Relaxed structures: amorphous Hf43Si29Al28 oxynitride with 44% N

A learned potential made each cell by melting and quenching, and DFT then relaxed it at 0 K.

A cell of the glass, with its volume free (Al11Hf17N27O34Si12), relaxed in r2SCAN+rVV10:
101
Lattice="10.6659 0 0 0 10.6659 0 0 0 10.6659" pbc="T T T"
N 6.316 2.68 0.14
Hf 4.309 6.917 0.352
N 2.367 6.348 0.649
N 3.716 1.554 0.725
N 6.435 5.878 0.694
Hf 2.533 10.269 0.757
Al 2.785 3.094 0.9
O 9.055 5.582 0.87
Hf 0.284 6.902 0.979
O 3.99 4.379 1.528
O 9.689 1.622 1.577
Hf 9.717 3.825 1.679
O 9.412 9.265 1.686
O 6.286 10.124 1.666
Hf 7.365 1.088 1.877
Hf 5.964 3.909 1.883
O 1.165 0.225 1.984
Si 6.553 6.72 2.185
N 5.122 7.621 2.234
O 7.937 3.368 2.328
O 0.313 5.244 2.342
O 1.895 3.307 2.438
N 3.741 10.06 2.354
Al 4.169 1.146 2.502
Hf 2.338 5.431 2.567
Si 5.188 9.294 2.629
O 5.722 2.005 2.714
O 1.228 7.563 2.786
N 7.945 7.309 3.008
Hf 10.37 0.354 3.238
Al 8.699 8.925 3.285
N 6.278 5.45 3.393
N 8.092 0.097 3.55
O 3.455 1.78 4.007
Al 1.89 2.638 4.06
N 3.272 6.006 4.207
Si 7.717 6.082 4.178
Si 1.053 8.159 4.321
N 5.678 9.229 4.281
N 0.36 1.754 4.435
N 10.282 9.162 4.398
Hf 5.041 6.977 4.626
O 8.992 5.314 4.758
Si 6.867 10.376 4.825
O 2.359 8.971 4.925
O 1.48 3.91 5.269
O 0.785 6.954 5.4
Al 4.488 1.559 5.462
N 6.244 1.099 5.616
O 6.966 6.526 5.583
O 7.875 9.48 5.748
O 8.64 3.076 5.951
Hf 2.244 5.715 6.01
Hf 10.554 2.69 6.175
O 4.151 3.09 6.241
Al 2.716 9.754 6.438
Al 7.171 2.359 6.543
N 4.378 6.34 6.507
Hf 9.626 9.226 6.517
O 3.339 0.741 6.563
Hf 8.332 5.194 6.698
O 9.93 0.749 6.946
O 6.597 4.062 6.884
O 8.88 7.315 7.307
O 10.183 4.455 7.449
N 1.035 9.673 7.448
Al 3.028 2.352 7.58
O 2.591 4.314 7.622
O 1.275 1.954 7.674
Hf 4.773 4.445 7.66
N 3.903 8.863 7.711
O 1.808 6.751 7.931
Si 4.699 7.301 7.868
Si 0.498 0.536 8.073
O 6.29 7.684 8.149
O 7.531 1.974 8.278
Si 7.856 8.021 8.441
N 8.369 9.639 8.409
Al 7.27 0.339 8.944
N 4.263 2.84 8.911
Hf 1.926 8.455 8.908
N 7.97 5.016 9.053
N 4.309 6.084 9.101
Si 4.227 9.89 9.114
Al 9.838 4.597 9.168
O 2.747 10.662 9.282
N 5.488 0.309 9.374
Hf 2.184 5.252 9.4
Al 7.566 3.234 9.575
N 10.648 0.527 9.686
O 0.249 5.779 9.852
N 8.327 7.619 10.043
Si 4.934 1.846 10.101
N 9.394 3.156 10.258
N 3.788 8.723 10.329
O 1.677 3.586 10.358
Si 7.867 6.043 10.443
Hf 9.49 9.383 10.385
N 0.724 8.619 10.526
O 8.225 0.616 10.567
Si 9.692 1.536 10.556

A cell of the glass, with its volume free (Al11Hf18N27O34Si11), relaxed in r2SCAN+rVV10:
101
Lattice="10.6024 0 0 0 10.6024 0 0 0 10.6024" pbc="T T T"
O 0.517 0.02 0.528
Si 7.634 9.135 0.464
O 3.077 4.039 0.62
Al 6.999 3.765 0.657
Al 3.38 5.842 0.706
O 2.837 1.498 0.894
N 10.497 4.287 0.982
N 5.029 6.728 1.11
Hf 0.489 6.211 1.219
Hf 9.238 0.681 1.324
O 6.192 9.189 1.346
N 8.952 9.219 1.528
N 8.205 2.739 1.609
N 3.456 9.394 1.649
O 5.687 3.932 1.755
Si 4.888 8.347 1.892
Hf 3.912 2.967 2.189
Si 9.766 3.27 2.154
N 2.325 6.292 2.197
Hf 1.753 0.36 2.289
N 0.112 1.835 2.519
O 5.291 1.482 2.682
O 7.637 5.579 2.709
N 10.103 6.885 2.829
Si 9.827 8.565 2.828
Al 6.984 2.155 2.92
O 7.925 0.605 3.048
Hf 5.74 5.772 2.956
N 0.752 9.337 2.985
Hf 2.47 8.131 3.268
O 2.659 1.784 3.474
N 4.726 7.718 3.488
O 9.683 3.929 3.651
N 4.231 4.452 3.721
Al 9.072 5.638 3.689
Al 2.648 5.42 3.907
O 8.934 8.996 4.195
Hf 4.718 0.543 4.422
O 1.594 4.166 4.377
Si 7.95 10.327 4.439
Hf 0.754 2.514 4.505
O 3.018 9.964 4.519
N 6.865 2.787 4.577
N 2.622 6.968 4.953
N 6.36 9.991 4.994
O 6.289 6.273 5.062
O 8.875 5.962 5.388
Al 4.536 7.034 5.364
Hf 5.19 3.631 5.531
N 8.872 0.522 5.656
N 4.272 1.861 5.845
O 1.435 1.104 5.897
Si 2.149 10.232 5.908
O 1.031 9.018 5.977
Hf 8.255 2.494 6.086
Si 7.572 6.622 6.069
O 10.214 3.126 6.202
O 4.273 5.378 6.356
Al 1.574 7.168 6.455
Si 6.411 9.161 6.545
N 7.942 8.248 6.611
Hf 9.679 9.445 6.564
O 1.454 5.373 6.833
N 5.104 8.099 6.771
O 6.737 3.624 6.886
O 3.15 10.286 7.147
Al 0.321 4.193 7.436
O 7.366 5.982 7.566
Hf 3.222 1.696 7.686
O 6.444 10.271 7.698
O 0.168 7.481 7.766
N 2.708 7.322 7.93
O 8.01 1.824 8.029
Hf 3.138 5.129 8.015
O 4.359 3.467 8.076
Si 4.371 7.697 8.254
O 1.786 3.403 8.396
N 10.061 10.172 8.444
Hf 6.199 4.503 8.542
N 9.814 4.901 8.609
Hf 8.921 6.753 8.797
N 4.922 6.142 9.003
Hf 6.432 1.026 9.081
Al 9.122 0.984 9.059
Si 1.334 7.421 9.101
N 1.898 0.903 9.187
O 4.446 0.986 9.21
O 4.509 8.791 9.462
Si 0.746 10.327 9.491
O 1.724 8.98 9.637
O 6.268 2.892 9.898
N 7.569 7.863 9.981
N 9.989 2.197 10.081
Al 9.356 4.007 10.063
O 2.101 6.189 10.053
N 7.575 5.113 10.157
O 10.545 7.275 10.158
Hf 3.396 10.207 10.238
Hf 1.435 2.615 10.336
Al 6.28 6.645 10.338
N 7.811 0.19 10.356

A cell of the glass, with its volume free (Al11Hf17N27O34Si12), relaxed in r2SCAN+rVV10:
101
Lattice="10.5614 0 0 0 10.5614 0 0 0 10.5614" pbc="T T T"
Al 1.356 10.434 0.004
N 8.5 5.214 0.173
Hf 1.42 3.515 0.302
Hf 6.892 8.533 0.693
O 10.109 10.32 0.662
Hf 1.265 6.617 0.771
Hf 6.533 4.939 0.876
N 3.076 7.806 0.91
N 8.702 2.127 1.025
Hf 6.721 1.234 1.238
N 8.936 7.548 1.296
N 4.48 4.645 1.405
O 5.962 6.885 1.356
O 4.847 1.729 1.453
N 2.242 10.441 1.644
Si 9.701 0.998 1.684
N 0.468 4.806 1.672
O 0.555 1.767 1.99
Si 2.546 8.881 2.18
O 6.164 9.762 2.187
Al 4.361 3.109 2.347
O 2.62 2.705 2.439
Hf 9.127 5.59 2.414
N 7.475 4.513 2.641
Hf 4.302 6.7 2.588
N 0.996 8.073 2.583
Si 1.944 1.153 2.668
N 9.043 0.161 3.018
Hf 9.582 8.68 2.969
O 6.858 1.766 3.26
O 2.58 5.927 3.27
N 3.742 8.65 3.367
Hf 1.359 4.243 3.596
O 8.499 7.097 3.815
Al 5.359 9.519 3.829
O 5.124 3.59 3.96
Si 7.832 0.718 4.086
Al 7.002 3.489 4.06
O 2.078 0.667 4.204
O 10.528 2.933 4.159
O 5.551 6.775 4.239
O 0.189 5.724 4.309
Hf 1.42 7.258 4.6
N 7.041 9.968 4.732
Al 7.25 6.459 4.932
O 10.488 8.848 4.853
O 2.72 3.619 4.96
O 8.271 1.979 5.101
O 4.445 1.502 5.197
Si 4.224 3.114 5.279
Si 9.861 2.312 5.467
N 7.416 4.648 5.454
O 3.095 6.958 5.639
Al 4.818 7.445 5.831
Hf 3.101 0.228 5.879
N 4.788 9.374 5.868
N 10.466 0.912 6.184
Si 6.541 9.337 6.221
Si 0.057 9.811 6.174
N 6.81 7.635 6.344
O 1.623 9.447 6.64
N 9.883 3.478 6.734
Si 8.268 4.23 6.839
N 4.593 3.574 6.87
O 0.916 6.852 6.888
Al 2.889 6.445 7.338
N 2.505 1.75 7.448
O 4.694 6.597 7.408
O 9.76 9.059 7.356
O 2.186 4.752 7.543
O 7.069 10.053 7.612
Si 3.099 3.391 7.683
N 8.508 5.594 7.832
O 7.527 3.164 7.932
Hf 0.39 1.968 8.037
Hf 0.001 5.343 7.983
Al 0.887 8.208 8.143
Hf 6.674 6.657 8.209
Hf 5.664 3.135 8.615
O 2.583 7.683 8.602
O 5.051 1.109 8.795
O 9.308 1.257 8.9
Al 6.016 10.23 9.005
Al 3.266 1.275 9.2
Hf 9.03 9.846 9.183
N 0.098 3.677 9.326
O 0.559 9.551 9.258
N 3.549 3.2 9.429
N 5.48 5.15 9.457
N 7.909 7.838 9.455
N 0.041 6.834 9.55
O 5.341 8.64 9.575
O 3.036 10.154 9.683
Al 3.581 8.485 9.82
O 1.512 1.549 9.943
Hf 8.687 3.173 9.906
Si 9.023 6.793 10.249
Si 3.992 4.72 10.288
N 7.264 10.403 10.338
N 2.411 5.282 10.393
O 6.624 2.96 10.482

A cell of the glass, with its volume free (Al11Hf16N25O33Si11), relaxed in r2SCAN+rVV10:
96
Lattice="10.3871 0 0 0 10.3871 0 0 0 10.3871" pbc="T T T"
O 2.061 3.715 0.096
O 6.236 5.772 0.102
O 0.99 6.293 0.222
O 9.146 9.529 0.342
N 6.133 0.771 0.39
O 9.29 2.242 0.505
Al 0.728 2.615 0.939
Si 1.778 5.032 1.023
Hf 2.51 7.848 0.952
N 4.646 7.878 1.017
O 8.642 7.098 1.136
O 5.724 3.431 1.201
N 8.149 4.403 1.371
N 2.862 9.84 1.367
Si 6.513 4.88 1.494
N 3.062 5.822 1.78
Hf 7.483 2.277 1.992
N 0.573 4.321 2.009
Hf 5.177 9.924 2.049
Hf 9.514 5.783 2.257
O 1.337 1.905 2.408
Al 4.595 6.842 2.565
N 6.027 5.767 2.839
N 1.078 7.074 2.756
O 7.028 0.513 2.893
Hf 2.381 0.412 3.239
O 0.295 9.764 3.287
N 4.362 0.792 3.384
Si 2.212 5.75 3.463
O 8.212 8.546 3.55
N 9.102 2.243 3.602
N 6.486 3.196 3.703
O 2.771 4.118 3.747
N 5.202 8.374 3.711
Si 0.954 8.362 3.801
Hf 8.81 0.026 4.002
Hf 0.864 3.089 4.048
N 3.55 6.471 4.24
Hf 4.814 4.549 4.348
N 8.74 5.712 4.255
Hf 6.989 7.268 4.305
N 2.38 8.986 4.566
Hf 5.803 1.453 4.711
O 0.983 5.333 4.691
Hf 8.174 3.593 4.842
Si 3.849 8.071 4.795
N 1.704 1.51 4.996
O 0.087 7.8 5.099
Si 10.075 6.201 5.212
O 7.233 0.152 5.327
O 4.48 2.972 5.552
O 5.772 5.839 5.567
O 10.026 3.526 5.963
O 9.548 10.022 5.977
O 7.204 2.624 6.266
O 4.893 0.614 6.387
Hf 2.99 1.849 6.437
N 7.336 7.946 6.457
N 4.28 8.157 6.506
Hf 1.037 9.349 6.601
Al 7.904 9.703 6.695
O 9.739 6.131 6.796
Al 5.789 6.945 7.003
Si 4.284 9.744 7.195
O 1.558 7.526 7.254
N 2.707 10.337 7.428
Al 8.293 6.818 7.523
N 1.783 2.976 7.621
Si 0.103 3.272 7.56
O 7.08 5.652 7.771
O 9.459 2.012 7.948
Al 7.62 2.105 7.856
Al 3.192 7.187 8.058
N 7.601 0.251 8.325
O 0.382 9.756 8.439
O 2.45 5.548 8.457
Hf 0.543 6.21 8.615
N 4.906 6.714 8.628
O 4.966 9.734 8.698
N 9.999 4.383 8.825
Al 2.829 3.826 8.875
Al 6.007 4.833 8.868
O 4.573 3.842 8.97
O 9.162 7.418 8.977
N 7.046 3.204 9.212
O 2.611 8.291 9.428
Hf 9.645 0.567 9.464
Si 6.426 10.081 9.477
Hf 2.609 0.128 9.64
O 3.779 1.661 9.667
N 6.843 8.438 9.933
Al 8.651 3.749 10.006
Al 5.366 2.448 10.055
Si 5.547 7.296 10.087
O 1.048 1.254 10.171
Si 8.46 8.13 10.339

A cell of the glass, with its volume free (Al11Hf17N27O34Si12), relaxed in r2SCAN+rVV10:
101
Lattice="10.6573 0 0 0 10.6573 0 0 0 10.6573" pbc="T T T"
O 0.252 4.275 0.035
O 8.894 9.592 0.07
Si 2.909 1.509 0.3
O 2.478 10.545 0.35
N 3.621 4.535 0.505
Hf 1.78 5.666 0.511
N 10.374 1.021 0.715
O 4.494 1.403 0.74
O 10.189 7.401 0.843
Hf 8.15 7.771 0.78
Hf 4.947 10.185 0.797
N 6.645 4.746 1.175
O 4.865 6.843 1.151
Si 5.053 5.155 1.32
Hf 8.362 0.643 1.408
N 2.156 7.626 1.48
Hf 0.122 2.878 1.708
N 2.156 2.074 1.754
O 6.55 10.364 1.938
O 8.61 2.497 2.118
N 1.398 4.77 2.298
Al 0.536 7.785 2.287
Al 3.761 7.771 2.407
N 3.937 9.59 2.446
Al 2.91 3.687 2.494
Al 7.755 4.059 2.479
Hf 2.142 10.547 2.58
N 7.559 7.827 2.65
O 9.211 4.988 2.834
O 4.564 4.755 2.892
O 0.524 9.372 3.132
N 8.745 10.529 3.22
O 0.016 6.897 3.683
Hf 6.879 9.61 3.784
N 0.118 2.665 3.904
Hf 8.616 6.721 3.942
O 7.454 3.353 4.133
N 4.284 7.096 4.051
Hf 0.529 4.839 4.157
Si 5.144 5.663 4.226
N 2.669 3.391 4.281
O 6.787 5.687 4.258
Hf 8.627 1.637 4.381
Al 9.835 9.659 4.388
N 2.143 0.504 4.54
Si 1.586 2.124 4.741
N 6.791 0.765 4.846
N 8.526 8.518 5.198
O 5.236 9.279 5.207
O 9.9 0.382 5.466
Si 4.154 8.065 5.484
N 9.505 5.454 5.573
O 2.605 8.693 5.556
O 4.803 4.982 5.652
Hf 7.873 4.288 5.833
Si 2.27 10.237 6.005
N 1.511 5.36 6.104
Hf 3.103 3.91 6.171
O 8.931 2.645 6.286
Hf 5.637 0.436 6.393
N 1.688 2.305 6.494
O 7.132 6.749 6.731
Si 7.847 8.213 6.728
Si 10.629 5.83 6.768
O 3.564 0.033 6.962
N 4.494 2.429 6.96
N 4.259 7.24 6.983
O 1.107 10.411 7.12
Hf 10.475 1.39 7.16
O 0.395 7.402 7.205
O 6.749 9.413 7.212
O 6.529 4.277 7.32
Al 5.634 6.014 7.365
Hf 2.403 6.642 7.639
Al 2.984 1.595 7.708
N 6.77 1.398 7.922
Si 5.802 2.851 7.957
O 8.731 8.4 8.145
O 3.252 4.786 8.325
N 10.22 5.399 8.349
O 0.091 2.758 8.583
N 9.332 0.523 8.774
Hf 7.554 10.044 8.962
Al 8.029 1.952 9.207
O 5.764 6.166 9.179
Hf 10.211 7.288 9.189
Si 10.02 3.996 9.277
N 2.903 2.284 9.45
N 5.521 3.523 9.468
N 1.738 7.038 9.534
N 8.42 3.622 9.628
Si 3.866 3.759 9.579
O 0.588 9.332 9.782
Al 7.05 4.818 9.979
O 8.274 6.365 10.054
Al 5.2 7.519 10.097
O 3.976 8.762 10.09
Si 10.227 10.559 10.12
O 6.499 8.73 10.337
O 7.166 0.869 10.391
Al 2.187 8.672 10.439

A cell of the glass, with its volume free (Al11Hf18N27O34Si11), relaxed in r2SCAN+rVV10:
101
Lattice="10.6133 0 0 0 10.6133 0 0 0 10.6133" pbc="T T T"
N 3.732 3.743 0.026
O 2.28 9.395 0.312
Al 10.341 6.011 0.354
Hf 7.913 3.588 0.527
Al 6.721 6.782 0.479
Si 3.827 10.125 0.515
O 6.447 0.552 0.665
Hf 9.983 1.056 0.695
Al 2.821 2.293 0.867
Si 5.141 4.289 0.866
Si 0.928 8.62 0.927
N 1.053 2.127 0.995
O 8.388 7.223 1.134
Al 8.653 9.005 1.176
O 6.021 3.032 1.495
N 10.366 9.7 1.607
O 0.002 5.046 1.734
N 9.061 2.547 1.91
O 5.941 7.279 1.936
Al 0.213 3.361 2.021
O 4.245 10.251 2.051
N 1.188 7.638 2.241
Hf 5.604 1.135 2.307
O 4.656 5.086 2.308
O 3.706 2.334 2.41
O 7.846 4.908 2.386
O 7.647 9.115 2.63
Si 4.976 6.587 3.01
Hf 7.869 6.816 3.273
O 3.592 7.298 3.347
Al 8.795 3.787 3.436
Si 2.021 6.745 3.425
O 7.087 0.724 3.562
N 2.208 5.034 3.585
Hf 0.315 9.206 3.61
O 1.608 0.016 3.835
N 10.595 3.247 3.902
Hf 3.958 3.672 3.881
Si 8.041 9.884 4.035
O 9.477 0.143 4.173
O 4.685 1.227 4.45
N 6.007 6.502 4.382
Al 2.941 0.878 4.514
N 9.043 8.277 4.45
O 5.774 3.573 4.617
Si 1.282 4.056 4.603
N 8.801 5.506 4.735
Al 9.805 1.786 4.81
N 1.262 7.506 4.819
N 2.449 2.721 4.994
N 8.176 2.654 5.007
O 7.037 9.894 5.357
Hf 6.458 1.392 5.509
Hf 7.33 4.402 5.668
O 3.914 5.534 5.746
Hf 9.94 6.952 5.718
O 3.129 10.227 5.833
Si 5.255 6.542 5.926
N 1.129 4.793 6.232
O 0.1 1.554 6.323
Hf 2.078 8.516 6.493
Si 2.678 5.348 6.847
N 4.992 7.956 6.765
Al 6.371 9.201 6.809
O 6.249 5.691 6.948
Hf 1.737 2.685 6.965
O 0.194 8.758 6.961
O 5.788 2.846 7.08
Si 3.795 10.569 7.328
N 5.449 0.052 7.499
O 2.542 6.824 7.525
N 7.817 1.153 7.583
N 8.153 3.99 7.699
N 9.269 6.669 7.744
N 2.993 1.383 7.812
O 7.76 9.034 7.86
Si 7.166 2.643 8.013
N 3.102 4.18 8.028
Hf 9.763 1.422 8.181
N 2.942 9.398 8.264
Hf 10.19 4.829 8.401
O 0.395 2.992 8.45
Hf 7.487 5.866 8.606
Hf 9.588 8.749 8.694
Hf 4.333 2.595 8.833
Hf 4.345 7.885 8.855
N 0.225 0.027 9.187
Al 2.065 0.099 9.281
Hf 6.811 0.009 9.411
O 6.36 2.414 9.455
O 6.401 7.406 9.452
Al 2.762 5.059 9.708
O 1.021 5.363 9.759
O 8.912 2.163 9.921
N 8.976 5.132 10.012
O 3.63 6.528 10.01
O 4.922 9.327 10.196
N 8.497 9.806 10.194
N 3.459 0.986 10.325
O 0.094 7.769 10.346
N 6.326 5.067 10.561
